Relaxed point defects in MgCdS2 (Pna21)

Each is one defect in a periodic cell, named by the atoms that it adds and removes. Nearby atoms may have rearranged, and its site needn't be the most stable one. Unless it was free, the lattice is the bulk crystal's, which may come from another functional.

Cl in place of one S atom (Cd12ClMg12S23, atomic moments summing to 0.5 μB), relaxed in r2SCAN+rVV10:
48
Lattice="-7.0561 0 6.6036 0 -8.1448 6.6036 7.0561 8.1448 6.6036" pbc="T T T"
Cl 0.214 0.548 2.037
Mg -0.703 -1.271 3.319
S -0.571 -0.941 5.715
S 2.972 5.016 5.715
S -0.619 -5.14 5.83
S -4.166 1.084 5.828
S -0.66 2.98 5.93
S 2.89 1.075 5.97
Cd 0.604 -3.035 6.591
Mg 4.097 3.067 6.64
Cd -2.937 -0.972 6.705
Mg 0.567 1.016 6.655
S -2.998 3.207 9.005
S -2.757 -4.994 9.114
S -6.375 -3.08 9.14
S 0.575 -2.848 9.12
S 0.505 0.97 9.088
S 4.053 3.131 9.076
S 4.087 7.036 9.137
S 4.133 -1.04 9.16
S -3.072 -0.851 9.239
S 0.637 5.122 9.161
Cd -4.033 -7.052 9.874
Mg -4.03 -3.019 9.868
Mg 2.888 -3.002 9.884
Mg -0.722 -0.944 9.936
Cd 2.897 1.033 9.934
Cd 6.447 3.01 9.88
Cd -0.647 3.066 9.912
Cd -0.247 -5.096 10.013
Cd -4.403 1.349 10.038
Mg 2.917 5.081 9.969
S -0.598 7.069 12.238
S -4.082 -3.095 12.305
S -0.539 -0.982 12.373
S 3.03 5.041 12.408
S 2.907 1.104 12.495
S -0.649 2.971 12.467
Mg -6.522 -7.206 12.876
Mg -2.989 -5.066 13.19
Cd 0.608 -3.088 13.226
Cd -2.93 -1.03 13.22
Cd 4.099 -1.031 13.188
Mg 0.58 1.008 13.218
Cd 0.613 5.05 13.19
Mg 4.151 3.055 13.281
S 0.594 0.94 15.664
Mg -0.595 -1.054 16.422

Cl in place of one S atom (Cd24ClMg24S47, charge +1), relaxed in r2SCAN+rVV10:
96
Lattice="-7.0561 -8.1448 -6.6036 -7.0561 8.1448 -6.6036 14.1122 0 -6.6036" pbc="T T T"
Cl 0.535 0.957 -17.385
Mg 2.951 -3.07 -16.498
Mg -0.618 -1.095 -16.498
Cd -4.173 0.996 -16.474
Cd 3.25 1.019 -16.397
S -4.045 -3.104 -14.067
S 2.993 -3.099 -14.067
S -7.565 -0.96 -14.069
S -0.522 -0.946 -14.094
S 2.987 5.021 -14.062
S -4.148 1.079 -13.943
S 2.9 1.072 -13.931
S -0.616 2.997 -13.939
Mg 4.099 -5.093 -13.23
Cd 0.602 -3.057 -13.199
Cd -9.95 -1.029 -13.245
Cd -2.915 -1.011 -13.193
Cd 4.151 -1.033 -13.164
Mg -6.467 1.028 -13.203
Mg 0.581 1.012 -13.188
Mg -2.951 3.055 -13.188
Mg 4.119 3.062 -13.177
Cd 0.613 5.111 -13.164
S 0.527 -7.179 -10.775
S 4.033 -5.055 -10.783
S -2.987 -5.035 -10.762
S -6.522 0.967 -10.768
S 0.549 0.966 -10.766
S 7.602 0.978 -10.782
S -10.043 3.139 -10.785
S -2.978 3.109 -10.761
S 4.066 3.107 -10.752
S 0.622 -2.989 -10.659
S 7.712 -2.973 -10.687
S -9.94 -1.104 -10.682
S -2.884 -1.065 -10.655
S 7.701 5.154 -10.67
S 4.16 7.085 -10.666
S -6.407 -3.001 -10.65
S 4.171 -1.084 -10.633
S 0.639 5.146 -10.633
Cd -7.652 -5.08 -9.902
Cd -0.605 -5.081 -9.897
Mg -4.088 -3.044 -9.911
Mg 2.924 -3.048 -9.905
Mg 10.017 -3.031 -9.885
Mg -7.609 -1.031 -9.917
Mg -0.575 -1.01 -9.894
Mg 6.492 -0.989 -9.906
Cd -4.129 1.015 -9.901
Cd 2.927 1.008 -9.877
Cd 9.986 1.015 -9.909
Cd -7.624 3.081 -9.912
Cd -0.595 3.054 -9.878
Cd 6.453 3.058 -9.894
Mg -4.093 5.092 -9.909
Mg 2.956 5.095 -9.895
Mg -0.575 7.127 -9.9
Cd 6.299 -4.815 -9.8
S -4.042 -3.097 -7.472
S 3.01 -3.113 -7.473
S -0.516 -0.954 -7.461
S 6.523 -0.967 -7.472
S -7.6 -0.946 -7.481
S -4.05 5.026 -7.472
S -0.615 -5.139 -7.351
S -4.15 1.076 -7.355
S 9.947 1.078 -7.362
S -7.696 2.992 -7.367
S 6.428 3.005 -7.355
S -7.596 7.17 -7.438
S -4.149 -7.071 -7.331
S -7.682 -5.137 -7.331
S 2.905 1.076 -7.339
S -0.615 2.999 -7.338
Mg -6.471 -7.125 -6.708
Mg -2.929 -5.082 -6.629
Cd -6.43 -3.029 -6.649
Cd 0.621 -3.049 -6.601
Cd -2.9 -1 -6.598
Cd 4.136 -1.011 -6.591
Cd 11.163 -1.012 -6.613
Mg -6.464 1.028 -6.614
Mg 0.592 1.024 -6.583
Mg 7.63 1.024 -6.608
Mg -2.932 3.045 -6.602
Mg 4.114 3.053 -6.596
Cd -6.431 5.058 -6.619
Cd 0.625 5.084 -6.595
S -2.98 3.112 -4.161
S 0.646 -2.981 -4.052
S 0.544 0.964 -4.141
S -2.884 -1.073 -4.047
S 4.168 -1.074 -4.045
Mg -0.573 -1.017 -3.288
Cd 2.937 1.015 -3.298

Cl in place of one S atom (Cd24ClMg24S47, charge -1), relaxed in r2SCAN+rVV10:
96
Lattice="-7.0561 -8.1448 -6.6036 -7.0561 8.1448 -6.6036 14.1122 0 -6.6036" pbc="T T T"
Cl -0.475 0.6 -18.089
Cd -4.027 1.126 -16.553
Mg 2.95 -2.929 -16.479
Mg -0.777 -1.166 -16.534
Cd 2.487 1.387 -16.408
Cd 0.155 2.827 -16.362
S -7.657 -0.93 -14.06
S -0.522 -0.919 -14.129
S 2.983 5.018 -14.095
S -4.08 -3.099 -14.021
S 3.031 -3.14 -14.039
S -4.178 1.091 -13.979
S -0.666 3.022 -13.865
S 2.966 1.049 -13.802
Cd 0.634 -3.007 -13.215
Cd -2.911 -0.974 -13.228
Cd 4.17 -1.04 -13.154
Mg -6.491 1.036 -13.226
Mg 0.619 1.07 -13.219
Mg -2.976 3.065 -13.204
Mg 4.116 3.061 -13.177
Cd 0.61 5.083 -13.188
Mg 4.184 -5.098 -13.091
Cd -10.019 -0.957 -13.073
S 0.588 -7.147 -10.758
S -2.998 -4.994 -10.784
S -6.537 0.97 -10.79
S 0.521 0.952 -10.764
S 7.611 0.995 -10.751
S -3.042 3.119 -10.758
S -9.942 3.207 -10.805
S 4.354 -5.015 -10.669
S 0.699 -2.983 -10.663
S -6.489 -2.896 -10.675
S 7.717 -2.912 -10.685
S -2.875 -1.062 -10.675
S 4.064 3.128 -10.73
S 7.687 5.163 -10.672
S 4.189 -1.082 -10.605
S -10.14 -0.828 -10.551
S 0.553 5.14 -10.625
S 3.956 6.98 -10.631
Cd -7.699 -5.017 -9.993
Mg -4.154 -3.01 -9.957
Cd -0.592 -5.054 -9.948
Mg 3.053 -3.123 -9.923
Mg 10.029 -3.016 -9.949
Mg -0.56 -1.035 -9.897
Mg 6.501 -0.998 -9.882
Mg -7.78 -0.934 -9.912
Cd -4.163 1.005 -9.918
Cd 2.92 1.002 -9.944
Cd 10.002 1.085 -9.865
Cd -0.66 3.03 -9.919
Cd -7.618 3.094 -9.897
Cd 6.459 3.071 -9.888
Mg -4.074 5.145 -9.902
Mg -0.567 7.174 -9.899
Mg 2.833 5.019 -9.843
S -7.681 -5.102 -7.461
S -4.069 -3.096 -7.528
S 2.993 -3.094 -7.48
S -7.578 -0.958 -7.481
S -0.543 -0.951 -7.461
S -4.039 5.097 -7.464
S -4.199 -7.045 -7.359
S -0.651 -5.146 -7.404
S 6.559 -0.932 -7.443
S -4.179 1.107 -7.373
S 2.901 1.091 -7.376
S -0.644 3.009 -7.355
S 10.008 1.089 -7.316
S -7.678 2.995 -7.347
S 6.446 3.03 -7.336
Mg -6.582 -7.208 -7.02
Cd 0.604 -3.077 -6.654
Mg -2.961 -5.059 -6.605
Cd -6.441 -3.053 -6.596
Cd -2.961 -0.999 -6.645
Cd 4.151 -1.001 -6.635
Cd 11.205 -1.049 -6.58
Mg -6.486 1.018 -6.589
Mg 0.59 1.039 -6.622
Mg 7.679 1.05 -6.59
Mg -2.966 3.082 -6.623
Mg 4.117 3.057 -6.611
Cd -6.433 5.082 -6.626
Cd 0.567 5.124 -6.611
S 0.543 1.006 -4.177
S -3.043 3.205 -4.192
S 0.703 -2.996 -4.122
S -2.926 -0.997 -4.11
S 4.182 -1.032 -4.079
Mg -0.591 -1.053 -3.501
Cd 2.947 1.043 -3.311
S -0.603 -1.123 -1.098

Cl in place of one S atom (Cd12ClMg12S23, atomic moments summing to 0.5 μB), relaxed in HSE06:
48
Lattice="-7.0561 0 6.6036 0 -8.1448 6.6036 7.0561 8.1448 6.6036" pbc="T T T"
Cl 0.223 0.542 2.034
Mg -0.704 -1.275 3.319
S -0.579 -0.951 5.715
S 2.972 5.014 5.712
S -0.615 -5.136 5.828
S -4.168 1.088 5.829
S -0.649 2.986 5.932
S 2.881 1.084 5.97
Cd 0.608 -3.034 6.593
Mg 4.101 3.07 6.642
Cd -2.942 -0.972 6.7
Mg 0.559 1.012 6.655
S -3.007 3.211 9.002
S -2.766 -5.001 9.114
S -6.383 -3.09 9.144
S 0.573 -2.852 9.123
S 0.505 0.977 9.088
S 4.049 3.126 9.079
S 4.088 7.037 9.138
S 4.139 -1.035 9.155
S -3.068 -0.862 9.233
S 0.63 5.118 9.168
Cd -4.034 -7.055 9.878
Mg -4.034 -3.024 9.866
Mg 2.889 -2.993 9.88
Mg -0.719 -0.941 9.936
Cd 2.894 1.028 9.936
Cd 6.441 3.002 9.88
Cd -0.656 3.064 9.916
Cd -0.248 -5.091 10.019
Cd -4.39 1.35 10.042
Mg 2.915 5.082 9.966
S -0.599 7.065 12.239
S -4.08 -3.096 12.304
S -0.543 -0.983 12.374
S 3.03 5.04 12.404
S 2.911 1.106 12.498
S -0.643 2.978 12.47
Mg -6.524 -7.206 12.868
Mg -2.983 -5.066 13.185
Cd 0.613 -3.08 13.232
Cd -2.933 -1.025 13.214
Cd 4.1 -1.033 13.189
Mg 0.581 1.008 13.214
Cd 0.618 5.052 13.195
Mg 4.155 3.057 13.28
S 0.599 0.944 15.66
Mg -0.59 -1.049 16.422

Cl in place of one S atom (Cd12ClMg12S23, charge -1), relaxed in HSE06:
48
Lattice="-7.0561 0 6.6036 0 -8.1448 6.6036 7.0561 8.1448 6.6036" pbc="T T T"
Cl -0.468 0.613 1.742
Mg -0.747 -1.172 3.305
S -0.578 -0.917 5.715
S 3 5.008 5.706
S -0.611 -5.092 5.779
S -4.192 1.082 5.845
S -0.67 2.986 5.935
S 2.951 1.064 6.023
Cd 0.592 -3.004 6.636
Mg 0.607 1.048 6.636
Mg 4.125 3.057 6.638
Cd -2.932 -0.955 6.733
S -2.934 3.201 9.011
S -6.398 -2.986 9.142
S 0.531 0.964 9.092
S 4.055 3.115 9.08
S 0.662 5.104 9.139
S -2.762 -4.964 9.167
S 0.548 -2.858 9.156
S 4.142 -1.065 9.167
S 3.996 6.979 9.182
S -3.074 -0.833 9.256
Cd 6.455 3.072 9.849
Cd -4.004 -7.026 9.877
Mg -4.029 -3.005 9.879
Mg 2.89 -3.043 9.859
Mg -0.724 -0.938 9.95
Cd 2.917 1.004 9.941
Cd -0.622 3.063 9.91
Cd -4.562 1.39 10.026
Mg 2.9 5.024 10.025
Cd 0.153 -5.289 10.055
S -0.584 7.02 12.151
S -4.1 -3.095 12.327
S -0.513 -0.982 12.397
S 2.952 1.09 12.515
S -0.605 2.979 12.48
S 3.059 5.02 12.454
Mg -6.564 -7.202 12.802
Mg -2.985 -5.067 13.208
Cd 0.629 -3.121 13.196
Cd 4.149 -1.055 13.227
Cd -2.916 -1.044 13.227
Mg 0.616 1.01 13.225
Cd 0.639 5.069 13.197
Mg 4.196 3.036 13.356
S 0.597 0.975 15.672
Mg -0.573 -1.067 16.352
